Relaxed structures: In0.5Ga0.5As/In0.5Al0.25Ga0.25As on InP(001)

Each layer is strained to the substrate's lattice, and an alloy is one quasirandom cell.

A superlattice of the two layers (Al5As48Ga17In26), relaxed in r2SCAN:
96
Lattice="8.3226 0 0 0 8.3226 0 0 0 35.0967" pbc="T T T"
Ga 4.192 4.191 0.726
Ga 8.287 4.198 0.711
Ga 4.201 8.281 0.74
In 8.29 8.284 0.726
As 2.077 4.183 2.01
As 6.241 4.242 2.124
As 2.189 8.307 2.12
As 6.138 8.227 2.236
In 2.125 2.122 3.617
In 2.116 6.205 3.648
Ga 6.202 6.197 3.619
In 6.208 2.111 3.655
As 8.207 6.237 5.022
As 0.016 2.072 5.141
As 4.275 6.134 5.143
As 4.157 2.188 5.261
In 8.289 4.195 6.64
In 4.199 8.286 6.65
In 8.28 8.277 6.647
Ga 4.204 4.199 6.652
As 2.187 4.267 8.046
As 6.142 4.162 8.16
As 2.078 8.21 8.16
As 6.24 0.004 8.274
In 2.114 2.111 9.548
Ga 2.119 6.202 9.542
Ga 6.204 2.116 9.569
Ga 6.212 6.21 9.556
As 0.005 6.139 10.848
As 8.218 2.184 10.954
As 4.164 6.238 10.955
As 4.263 2.076 11.06
Ga 8.286 4.198 12.338
Ga 4.19 4.191 12.353
Ga 4.198 8.285 12.367
In 8.29 8.289 12.359
As 2.075 4.155 13.638
As 6.239 4.267 13.746
As 2.189 0.011 13.751
As 6.135 8.212 13.861
In 2.112 6.206 15.246
In 2.125 2.123 15.28
In 6.209 2.114 15.252
Ga 6.2 6.2 15.263
As 8.223 6.239 16.647
As 8.312 2.076 16.771
As 4.251 6.135 16.765
As 4.186 2.187 16.888
Ga 4.202 4.2 18.273
In 8.285 4.199 18.272
In 4.199 8.285 18.281
In 8.278 8.279 18.276
As 2.188 4.191 19.663
As 6.135 4.26 19.787
As 2.075 8.312 19.783
As 6.24 8.226 19.909
In 2.123 2.13 21.27
In 6.205 2.12 21.302
In 2.12 6.21 21.306
Al 6.205 6.205 21.286
As 8.213 6.133 22.692
As 0.01 2.189 22.8
As 4.277 6.248 22.809
As 4.155 2.083 22.914
Ga 4.19 4.194 24.198
Ga 8.288 4.194 24.187
Al 4.19 8.298 24.206
In 8.286 8.291 24.195
As 2.076 4.272 25.497
As 6.239 4.171 25.601
As 2.185 8.217 25.598
As 6.129 0.007 25.703
In 2.11 2.117 26.996
Ga 6.206 2.122 27.003
Al 2.111 6.213 26.99
Al 6.214 6.22 26.998
As 0.002 6.239 28.27
As 8.212 2.079 28.389
As 4.163 6.136 28.38
As 4.267 2.183 28.499
Ga 4.2 4.198 29.893
In 8.287 4.197 29.9
In 4.197 8.285 29.904
In 8.28 8.282 29.901
As 2.19 4.154 31.289
As 2.076 0.012 31.408
As 6.132 4.279 31.406
As 6.24 8.206 31.527
In 2.126 2.122 32.931
In 6.208 2.117 32.895
In 2.119 6.206 32.896
Al 6.206 6.205 32.924
As 8.232 6.132 34.309
As 8.308 2.185 34.427
As 4.254 6.238 34.423
As 4.19 2.074 34.54
